Relaxed structures from a DFT study of Pt on Ge's site at the perfect screw dislocation in Ge (Fd-3m)

They can include metastable forms and reference structures, such as a clean host or a free molecule. Learned potentials proposed many of the starting structures, and made any amorphous part.

The defect in the dipole's cell (Ge575Pt), relaxed in r2SCAN:
576
Lattice="21.2816 -19.7002 2.0054 20.7081 19.7002 -2.014 0 0 16.0607" pbc="T T T"
Ge 30.175 10.244 -1.013
Ge 27.844 9.462 -0.782
Ge 13.866 6.911 -0.656
Ge 13.869 9.371 -0.722
Ge 25.525 6.185 -0.567
Ge 16.187 10.212 -0.581
Ge 23.176 10.284 -0.571
Ge 25.489 13.584 -0.613
Ge 18.555 6.14 -0.485
Ge 20.87 6.983 -0.478
Ge 20.857 9.443 -0.524
Ge 16.182 12.673 -0.547
Ge 23.166 12.745 -0.518
Ge 18.498 13.511 -0.472
Ge 18.589 3.683 -0.338
Ge 18.471 15.97 -0.335
Ge 20.778 16.823 -0.314
Ge 20.71 19.279 -0.057
Ge 16.45 0.382 -0.027
Ge 40.8 0.405 0.002
Ge 14.192 -0.474 0.054
Ge 28.042 -0.33 0.11
Ge 5.837 0.47 0.085
Ge 25.778 -3.629 0.425
Ge 14.116 -2.938 0.376
Pt 30.238 0.628 0.436
Ge 5.715 2.92 0.375
Ge 36.074 3.635 0.39
Ge 33.755 2.789 0.512
Ge 28.126 -2.797 0.606
Ge 8.048 3.671 0.632
Ge 11.826 -6.298 0.744
Ge 11.836 -3.878 0.668
Ge 8.047 6.152 0.737
Ge 30.459 -6.96 0.884
Ge 31.353 6.944 0.859
Ge 31.355 9.412 0.939
Ge 30.463 -9.43 0.96
Ge 10.36 9.425 1.017
Ge 9.473 -6.993 1.079
Ge 10.361 6.956 1.096
Ge 32.765 -6.13 1.223
Ge 29.021 3.705 1.215
Ge 29.019 6.172 1.157
Ge 12.693 10.209 1.235
Ge 32.746 -3.637 1.324
Ge 26.679 10.279 1.273
Ge 26.675 12.75 1.341
Ge 7.065 -2.778 1.436
Ge 12.755 2.8 1.409
Ge 15.051 6.111 1.401
Ge 17.361 9.405 1.443
Ge 24.35 9.466 1.417
Ge 15.007 13.493 1.447
Ge 22.043 6.168 1.537
Ge 17.371 6.946 1.495
Ge 24.361 7.006 1.452
Ge 19.679 10.245 1.483
Ge 19.667 12.704 1.528
Ge 21.981 13.546 1.515
Ge 4.75 -3.646 1.559
Ge 35.089 -2.923 1.587
Ge 26.708 2.898 1.587
Ge 15.072 3.649 1.554
Ge 10.756 -0.568 1.677
Ge 19.764 2.859 1.706
Ge 22.071 3.708 1.679
Ge 21.948 16.003 1.661
Ge 34.942 -0.476 1.885
Ge 17.543 -0.452 2.042
Ge 24.391 -0.408 2.001
Ge 2.287 0.438 1.986
Ge 12.973 0.371 1.968
Ge 19.845 0.405 1.99
Ge 26.657 0.442 1.964
Ge 37.274 0.379 1.982
Ge 6.975 -0.342 2.114
Ge 20.037 -16.839 2.272
Ge 22.344 -15.985 2.296
Ge 22.238 -3.7 2.311
Ge 17.595 -2.91 2.283
Ge 37.25 2.827 2.348
Ge 22.321 -13.526 2.433
Ge 19.956 -7.001 2.442
Ge 15.287 -3.757 2.386
Ge 24.545 -2.849 2.362
Ge 4.544 3.74 2.388
Ge 17.659 -12.762 2.473
Ge 24.636 -12.685 2.513
Ge 17.65 -10.302 2.527
Ge 24.635 -10.223 2.549
Ge 19.967 -9.459 2.485
Ge 15.299 -6.216 2.523
Ge 22.27 -6.157 2.456
Ge 15.339 -13.601 2.563
Ge 26.958 -6.919 2.633
Ge 10.625 -2.895 2.614
Ge 32.526 3.616 2.645
Ge 12.982 -9.508 2.729
Ge 26.952 -9.378 2.693
Ge 12.986 -7.054 2.737
Ge 29.324 -3.655 2.736
Ge 29.295 -6.126 2.837
Ge 9.202 3.007 2.766
Ge 32.538 6.088 2.794
Ge 30.034 0.466 2.967
Ge 9.104 0.596 3.049
Ge 30.176 10.251 3.004
Ge 33.972 -7.033 3.23
Ge 8.299 -6.135 3.157
Ge 30.186 2.894 3.194
Ge 11.55 6.117 3.175
Ge 27.863 6.963 3.239
Ge 27.854 9.438 3.241
Ge 8.315 -3.659 3.281
Ge 11.555 3.645 3.319
Ge 13.862 9.406 3.298
Ge 31.629 -2.879 3.39
Ge 13.873 6.939 3.365
Ge 16.188 10.219 3.434
Ge 23.172 10.275 3.441
Ge 25.483 13.572 3.388
Ge 18.547 6.133 3.527
Ge 25.529 6.189 3.452
Ge 20.864 6.977 3.533
Ge 20.853 9.437 3.489
Ge 16.177 12.679 3.466
Ge 23.163 12.736 3.493
Ge 18.493 13.519 3.543
Ge 36.271 -3.747 3.59
Ge 3.545 -2.84 3.628
Ge 16.264 2.822 3.623
Ge 25.549 3.734 3.591
Ge 38.581 -2.907 3.693
Ge 23.242 2.889 3.708
Ge 18.577 3.673 3.673
Ge 18.467 15.979 3.681
Ge 20.774 16.826 3.704
Ge 38.52 -0.449 3.932
Ge 3.379 -0.395 3.982
Ge 21.01 -0.422 4.027
Ge 27.934 -0.357 3.959
Ge 16.311 0.374 3.995
Ge 23.296 0.436 3.998
Ge 33.937 0.365 4.03
Ge 40.826 0.402 3.986
Ge 20.693 19.28 3.983
Ge 13.992 -0.489 4.103
Ge 5.637 0.457 4.065
Ge 23.521 -16.809 4.275
Ge 18.858 -16.028 4.315
Ge 18.765 -3.732 4.308
Ge 21.071 -2.877 4.286
Ge 18.789 -6.191 4.443
Ge 25.736 -3.655 4.439
Ge 14.112 -2.939 4.39
Ge 31.721 -0.568 4.369
Ge 5.713 2.921 4.391
Ge 36.061 3.643 4.42
Ge 18.832 -13.568 4.459
Ge 25.808 -13.503 4.523
Ge 21.149 -12.723 4.451
Ge 21.139 -10.263 4.496
Ge 23.457 -9.422 4.541
Ge 16.474 -7.032 4.518
Ge 23.448 -6.961 4.491
Ge 14.159 -12.796 4.619
Ge 16.477 -9.493 4.55
Ge 25.765 -6.118 4.592
Ge 11.779 -3.692 4.643
Ge 28.044 -2.793 4.571
Ge 33.742 2.797 4.559
Ge 28.129 -12.687 4.7
Ge 14.161 -10.34 4.688
Ge 28.13 -10.23 4.717
Ge 11.78 -6.173 4.745
Ge 7.992 3.859 4.688
Ge 8.002 6.279 4.768
Ge 30.468 -6.99 4.907
Ge 31.355 6.942 4.868
Ge 30.459 -9.449 4.975
Ge 10.365 9.428 5.036
Ge 31.356 9.409 4.951
Ge 9.466 -6.979 5.102
Ge 10.357 6.968 5.106
Ge 32.823 -6.302 5.239
Ge 29.041 6.132 5.223
Ge 32.835 -3.885 5.317
Ge 29.046 3.655 5.309
Ge 12.695 10.208 5.288
Ge 26.667 10.292 5.274
Ge 7.073 -2.819 5.418
Ge 15.049 6.099 5.416
Ge 24.347 9.466 5.431
Ge 26.662 12.754 5.351
Ge 12.766 2.762 5.457
Ge 22.037 6.169 5.549
Ge 17.37 6.94 5.511
Ge 24.354 7.007 5.466
Ge 17.36 9.404 5.458
Ge 19.681 10.244 5.497
Ge 19.669 12.706 5.54
Ge 15.015 13.485 5.474
Ge 21.988 13.549 5.528
Ge 4.754 -3.666 5.561
Ge 35.108 -2.938 5.608
Ge 26.713 2.913 5.609
Ge 15.081 3.629 5.575
Ge 9.072 0.55 5.692
Ge 19.756 2.859 5.716
Ge 22.063 3.711 5.689
Ge 21.956 16.01 5.673
Ge 35.179 -0.474 5.93
Ge 26.79 0.465 5.944
Ge 17.54 -0.455 6.007
Ge 6.855 -0.39 5.98
Ge 24.486 -0.392 6.03
Ge 19.824 0.404 5.978
Ge 37.438 0.376 6.008
Ge 12.858 0.326 6.133
Ge 2.286 0.435 6.052
Ge 20.045 -16.844 6.28
Ge 22.352 -15.995 6.306
Ge 22.242 -3.692 6.333
Ge 17.588 -2.91 6.289
Ge 22.327 -13.535 6.446
Ge 15.283 -3.761 6.404
Ge 24.552 -2.84 6.387
Ge 37.276 2.82 6.352
Ge 4.542 3.739 6.401
Ge 17.657 -12.757 6.491
Ge 24.642 -12.693 6.528
Ge 17.65 -10.297 6.544
Ge 19.967 -9.455 6.504
Ge 19.958 -6.996 6.462
Ge 15.3 -6.219 6.53
Ge 22.273 -6.151 6.474
Ge 15.338 -13.598 6.589
Ge 24.632 -10.235 6.563
Ge 26.947 -6.955 6.638
Ge 9.202 2.874 6.634
Ge 12.977 -9.5 6.713
Ge 26.957 -9.42 6.701
Ge 12.978 -7.04 6.702
Ge 29.264 -3.67 6.696
Ge 32.506 3.633 6.692
Ge 29.271 -6.138 6.835
Ge 10.628 -3.023 6.777
Ge 32.525 6.108 6.816
Ge 31.733 -0.63 6.974
Ge 30.174 10.248 7.015
Ge 10.727 -0.613 7.064
Ge 8.279 -6.133 7.179
Ge 31.621 -3.039 7.237
Ge 11.53 6.111 7.184
Ge 27.836 7.026 7.227
Ge 27.839 9.475 7.242
Ge 33.979 -7.039 7.308
Ge 8.276 -3.662 7.327
Ge 30.191 2.868 7.34
Ge 11.513 3.637 7.304
Ge 13.869 9.37 7.318
Ge 13.867 6.91 7.38
Ge 25.49 13.58 7.412
Ge 18.556 6.141 7.545
Ge 25.523 6.194 7.465
Ge 20.858 9.442 7.506
Ge 16.188 10.21 7.453
Ge 23.178 10.283 7.458
Ge 16.184 12.671 7.487
Ge 23.167 12.745 7.511
Ge 36.282 -3.758 7.606
Ge 3.563 -2.844 7.635
Ge 16.285 2.829 7.65
Ge 25.535 3.738 7.606
Ge 20.873 6.982 7.551
Ge 18.499 13.51 7.562
Ge 38.584 -2.91 7.721
Ge 23.228 2.893 7.718
Ge 18.592 3.682 7.693
Ge 18.472 15.969 7.699
Ge 20.779 16.822 7.719
Ge 33.855 0.319 7.89
Ge 38.539 -0.456 7.999
Ge 3.513 -0.395 8.008
Ge 20.973 -0.421 8.026
Ge 16.456 0.383 8.006
Ge 23.268 0.437 7.979
Ge 40.817 0.405 8.03
Ge 20.707 19.278 7.981
Ge 14.196 -0.473 8.086
Ge 27.838 -0.393 8.051
Ge 5.833 0.47 8.116
Ge 23.516 -16.807 8.3
Ge 18.872 -16.021 8.323
Ge 18.755 -3.726 8.321
Ge 21.06 -2.876 8.3
Ge 30.056 0.549 8.293
Ge 14.118 -2.937 8.406
Ge 5.715 2.919 8.406
Ge 36.076 3.626 8.419
Ge 18.841 -13.564 8.469
Ge 25.811 -13.503 8.548
Ge 21.155 -12.721 8.462
Ge 21.143 -10.263 8.509
Ge 16.465 -7.03 8.535
Ge 23.45 -6.962 8.505
Ge 18.78 -6.186 8.458
Ge 25.746 -3.666 8.452
Ge 33.762 2.758 8.536
Ge 14.148 -12.777 8.636
Ge 16.473 -9.49 8.567
Ge 23.46 -9.421 8.554
Ge 25.769 -6.127 8.602
Ge 28.063 -2.82 8.602
Ge 14.146 -10.309 8.7
Ge 11.838 -3.876 8.698
Ge 8.048 3.671 8.663
Ge 28.123 -12.666 8.767
Ge 28.126 -10.212 8.762
Ge 11.828 -6.296 8.774
Ge 8.047 6.151 8.768
Ge 30.461 -6.972 8.913
Ge 31.353 6.97 8.892
Ge 30.462 -9.438 8.99
Ge 10.359 9.424 9.05
Ge 31.361 9.431 8.971
Ge 9.473 -6.991 9.107
Ge 10.361 6.955 9.128
Ge 28.999 6.279 9.219
Ge 32.779 -6.177 9.263
Ge 28.986 3.861 9.28
Ge 12.692 10.207 9.281
Ge 26.678 10.287 9.303
Ge 32.779 -3.705 9.357
Ge 12.755 2.8 9.44
Ge 15.052 6.11 9.435
Ge 24.351 9.471 9.449
Ge 26.675 12.755 9.37
Ge 7.064 -2.779 9.465
Ge 17.373 6.945 9.526
Ge 24.359 7.012 9.484
Ge 17.363 9.404 9.476
Ge 19.681 10.244 9.515
Ge 15.008 13.489 9.484
Ge 21.983 13.544 9.546
Ge 4.75 -3.649 9.587
Ge 35.108 -2.939 9.617
Ge 26.711 2.922 9.614
Ge 15.073 3.648 9.587
Ge 22.044 6.169 9.569
Ge 19.668 12.703 9.561
Ge 10.757 -0.568 9.706
Ge 19.765 2.86 9.74
Ge 22.072 3.709 9.713
Ge 21.948 16.002 9.693
Ge 35.011 -0.489 9.903
Ge 24.38 -0.395 10.042
Ge 2.284 0.436 10.022
Ge 12.973 0.372 9.999
Ge 19.851 0.407 10.033
Ge 37.319 0.376 10.01
Ge 26.637 0.461 9.969
Ge 17.547 -0.45 10.08
Ge 6.973 -0.343 10.145
Ge 20.044 -16.839 10.298
Ge 22.349 -15.984 10.325
Ge 22.237 -3.697 10.343
Ge 17.598 -2.908 10.316
Ge 15.29 -3.753 10.417
Ge 24.541 -2.842 10.389
Ge 37.268 2.826 10.37
Ge 4.545 3.74 10.42
Ge 22.323 -13.526 10.463
Ge 17.659 -12.764 10.502
Ge 24.637 -12.685 10.543
Ge 19.967 -9.459 10.515
Ge 19.955 -7 10.473
Ge 22.269 -6.155 10.486
Ge 15.339 -13.606 10.59
Ge 17.649 -10.302 10.556
Ge 24.635 -10.224 10.579
Ge 15.303 -6.211 10.554
Ge 10.626 -2.894 10.644
Ge 26.951 -9.378 10.722
Ge 26.955 -6.92 10.658
Ge 29.305 -3.648 10.733
Ge 32.557 3.645 10.662
Ge 12.987 -9.496 10.759
Ge 12.99 -7.045 10.768
Ge 9.202 3.007 10.797
Ge 32.551 6.113 10.817
Ge 29.291 -6.121 10.853
Ge 30.092 0.612 10.9
Ge 30.177 10.264 11.036
Ge 9.103 0.596 11.078
Ge 8.299 -6.133 11.187
Ge 30.202 3.018 11.19
Ge 11.55 6.117 11.207
Ge 33.971 -7.034 11.284
Ge 8.315 -3.658 11.31
Ge 27.849 7.018 11.293
Ge 13.862 9.405 11.336
Ge 27.847 9.477 11.289
Ge 31.621 -2.883 11.361
Ge 11.554 3.645 11.35
Ge 13.873 6.938 11.4
Ge 25.485 13.571 11.421
Ge 25.528 6.2 11.488
Ge 20.855 9.436 11.52
Ge 16.189 10.219 11.467
Ge 23.173 10.276 11.474
Ge 16.178 12.678 11.502
Ge 23.165 12.736 11.525
Ge 36.272 -3.752 11.627
Ge 25.55 3.743 11.621
Ge 18.547 6.133 11.559
Ge 20.864 6.977 11.565
Ge 18.494 13.518 11.577
Ge 38.58 -2.909 11.73
Ge 3.546 -2.844 11.659
Ge 16.265 2.821 11.654
Ge 23.246 2.893 11.744
Ge 18.577 3.673 11.705
Ge 18.465 15.978 11.717
Ge 20.773 16.826 11.738
Ge 27.991 -0.322 11.917
Ge 38.512 -0.453 11.983
Ge 3.378 -0.398 12.015
Ge 16.31 0.374 12.028
Ge 33.982 0.379 12.019
Ge 40.82 0.401 12.031
Ge 20.69 19.28 12.022
Ge 13.991 -0.489 12.135
Ge 21.03 -0.416 12.074
Ge 23.324 0.443 12.052
Ge 5.636 0.457 12.097
Ge 31.757 -0.543 12.227
Ge 23.522 -16.809 12.307
Ge 18.87 -16.025 12.341
Ge 18.77 -3.727 12.341
Ge 21.079 -2.872 12.321
Ge 14.113 -2.937 12.421
Ge 5.713 2.921 12.423
Ge 36.087 3.653 12.439
Ge 18.838 -13.565 12.487
Ge 21.154 -12.718 12.481
Ge 21.144 -10.257 12.526
Ge 16.479 -7.026 12.549
Ge 23.456 -6.95 12.519
Ge 18.795 -6.185 12.474
Ge 25.748 -3.634 12.462
Ge 25.809 -13.501 12.554
Ge 14.17 -12.783 12.645
Ge 16.483 -9.485 12.58
Ge 23.463 -9.414 12.571
Ge 25.775 -6.103 12.618
Ge 28.062 -2.764 12.582
Ge 33.775 2.809 12.565
Ge 28.13 -12.684 12.732
Ge 14.168 -10.328 12.716
Ge 28.13 -10.225 12.747
Ge 11.78 -3.688 12.674
Ge 7.992 3.859 12.719
Ge 11.782 -6.168 12.775
Ge 8.003 6.28 12.799
Ge 30.461 -6.976 12.932
Ge 31.365 6.955 12.895
Ge 30.459 -9.44 13.005
Ge 31.36 9.42 12.98
Ge 9.468 -6.97 13.133
Ge 10.357 6.972 13.136
Ge 10.364 9.435 13.065
Ge 29.051 6.157 13.248
Ge 32.803 -6.258 13.275
Ge 32.801 -3.824 13.347
Ge 29.067 3.676 13.317
Ge 12.689 10.225 13.317
Ge 26.664 10.302 13.321
Ge 7.074 -2.819 13.448
Ge 15.05 6.095 13.446
Ge 26.66 12.761 13.392
Ge 12.765 2.762 13.487
Ge 17.37 6.94 13.542
Ge 24.351 7.008 13.5
Ge 17.362 9.403 13.489
Ge 24.345 9.468 13.466
Ge 19.682 10.244 13.528
Ge 15.009 13.493 13.505
Ge 4.756 -3.667 13.593
Ge 35.094 -2.933 13.638
Ge 26.735 2.917 13.629
Ge 15.081 3.627 13.605
Ge 22.035 6.17 13.582
Ge 19.671 12.705 13.571
Ge 21.989 13.549 13.559
Ge 9.072 0.549 13.722
Ge 19.755 2.86 13.748
Ge 22.062 3.712 13.722
Ge 21.959 16.01 13.704
Ge 17.54 -0.455 14.039
Ge 35.119 -0.475 13.981
Ge 6.856 -0.39 14.01
Ge 19.825 0.405 14.011
Ge 26.934 0.483 13.998
Ge 24.576 -0.373 14.078
Ge 2.284 0.434 14.087
Ge 37.396 0.377 14.057
Ge 12.854 0.326 14.163
Ge 20.046 -16.844 14.312
Ge 22.353 -15.995 14.337
Ge 17.589 -2.909 14.32
Ge 15.284 -3.759 14.434
Ge 22.26 -3.678 14.364
Ge 24.579 -2.823 14.42
Ge 37.273 2.826 14.386
Ge 4.541 3.74 14.432
Ge 22.328 -13.533 14.477
Ge 17.666 -12.75 14.52
Ge 19.975 -9.448 14.534
Ge 19.967 -6.987 14.493
Ge 22.286 -6.14 14.505
Ge 15.347 -13.588 14.615
Ge 24.643 -12.69 14.559
Ge 17.656 -10.29 14.574
Ge 24.635 -10.23 14.594
Ge 15.302 -6.216 14.56
Ge 12.982 -9.495 14.742
Ge 26.96 -9.413 14.732
Ge 12.98 -7.035 14.732
Ge 26.949 -6.944 14.667
Ge 29.258 -3.652 14.72
Ge 9.203 2.874 14.664
Ge 32.542 3.635 14.68
Ge 10.628 -3.023 14.808
Ge 31.563 -0.479 14.837
Ge 32.53 6.113 14.84
Ge 29.271 -6.128 14.866
Ge 10.725 -0.613 15.095
Ge 8.279 -6.131 15.213
Ge 30.259 2.737 15.245
Ge 11.529 6.112 15.213
Ge 33.966 -7.013 15.337
Ge 31.575 -2.917 15.255
Ge 11.513 3.637 15.333
Ge 27.843 7.004 15.265
Ge 8.277 -3.661 15.359
Ge 36.267 -3.749 15.64
Ge 25.545 3.726 15.634
Ge 3.565 -2.843 15.665
Ge 16.283 2.828 15.679
Ge 23.234 2.893 15.746
Ge 38.574 -2.907 15.753
Ge 33.746 0.357 15.946
Ge 38.513 -0.454 16.039
Ge 3.518 -0.394 16.038
Ge 20.989 -0.42 16.049
Ge 23.294 0.436 16.002
Ge 23.515 -16.807 16.332
Ge 21.066 -2.874 16.329
Ge 18.873 -16.021 16.354
Ge 18.758 -3.724 16.35
Ge 18.842 -13.561 16.501
Ge 21.158 -12.717 16.492
Ge 21.149 -10.255 16.539
Ge 23.464 -6.945 16.537
Ge 18.783 -6.184 16.488
Ge 25.811 -13.501 16.578
Ge 16.475 -9.489 16.597
Ge 23.469 -9.41 16.585
Ge 16.466 -7.029 16.565
Ge 25.791 -6.103 16.635
Ge 14.157 -12.776 16.664
Ge 14.147 -10.307 16.729
Ge 28.124 -12.663 16.797
Ge 28.127 -10.208 16.793
